Relaxed point defects in NpAl3 (Pm-3m)

Each is one defect in a periodic cell, named by the atoms that it adds and removes. Nearby atoms may have rearranged, and its site needn't be the most stable one. Unless it was free, the lattice is the bulk crystal's, which may come from another functional.

One Np vacancy (Al36Np11, net moment 4.3 μB), relaxed in r2SCAN:
47
Lattice="-4.2423 0 8.5571 -8.4846 8.5571 8.5571 -8.4846 -4.2786 -4.2786" pbc="T T T"
Al -8.482 -2.198 -2.198
Al -4.242 -2.139 -2.139
Al -10.612 -2.143 0.004
Al -6.381 -2.13 -0.018
Np -8.509 0.001 0.001
Np -4.243 0 0
Al -8.504 -2.139 2.144
Al -10.615 0.002 2.15
Al -6.365 0.008 2.14
Al -2.023 0.001 2.053
Al -12.733 2.145 2.145
Al -8.485 2.139 2.139
Al -4.236 2.133 2.133
Al -10.696 -2.225 4.286
Np -12.734 0.021 4.28
Np -8.485 -0.013 4.292
Np -4.235 -0.002 4.257
Al -10.604 2.139 4.271
Al -6.354 2.129 4.276
Al -14.946 2.226 4.277
Np -12.726 4.279 4.279
Np -8.46 4.278 4.278
Np -4.242 4.279 4.279
Al -14.938 4.286 6.333
Al -14.854 0.004 6.414
Al -10.623 -0.018 6.427
Al -12.746 2.144 6.418
Al -8.465 2.134 6.418
Al -10.589 4.297 6.409
Al -6.358 4.275 6.422
Al -6.273 -0.007 6.503
Al -4.242 2.071 6.486
Al -8.487 6.476 6.476
Np -12.727 4.292 8.544
Al -10.516 6.503 8.55
Al -14.857 2.15 8.559
Al -10.608 2.14 8.565
Al -6.266 2.053 8.558
Np -16.977 4.28 8.579
Np -8.477 4.257 8.555
Al -8.485 6.486 10.629
Al -14.846 4.271 10.696
Al -10.596 4.276 10.686
Al -12.708 6.418 10.691
Al -19.188 4.277 10.783
Al -10.6 6.422 12.832
Al -14.831 6.409 12.854

One Al vacancy (Al35Np12), relaxed in r2SCAN:
47
Lattice="-4.2423 0 8.5571 -8.4846 8.5571 8.5571 -8.4846 -4.2786 -4.2786" pbc="T T T"
Np -8.483 -4.245 -4.245
Al -10.657 -2.143 0.038
Al -6.311 -2.142 0.021
Np -8.487 -0.034 -0.034
Np -4.242 0 0
Al -8.483 -2.139 2.118
Al -10.612 0.003 2.137
Al -6.375 0.008 2.133
Al -2.173 -0.021 2.142
Al -12.727 2.139 2.139
Al -8.495 2.13 2.13
Al -4.264 2.143 2.143
Al -12.728 -2.139 2.161
Al -10.555 -2.136 4.241
Np -12.727 -0.03 4.309
Np -8.476 -0.002 4.269
Np -4.251 0.002 4.288
Al -14.842 2.141 4.276
Al -10.607 2.131 4.266
Al -6.372 2.138 4.269
Np -12.711 4.272 4.272
Np -8.485 4.279 4.279
Np -4.259 4.285 4.285
Al -14.899 0.038 6.414
Al -10.554 0.021 6.415
Al -6.352 -0.008 6.424
Al -12.726 2.118 6.418
Al -8.485 2.143 6.414
Al -16.97 2.161 6.418
Al -14.797 4.241 6.421
Al -10.597 4.288 6.419
Al -6.362 4.291 6.426
Al -12.705 6.414 6.414
Al -8.475 6.428 6.428
Al -6.416 2.142 8.536
Np -16.969 4.309 8.527
Al -10.594 6.424 8.549
Al -14.854 2.137 8.56
Al -10.617 2.133 8.565
Np -12.718 4.269 8.556
Np -8.493 4.288 8.559
Al -19.084 4.276 10.698
Al -14.849 4.266 10.688
Al -10.615 4.269 10.695
Al -12.727 6.414 10.7
Al -14.839 6.419 12.845
Al -10.605 6.426 12.848
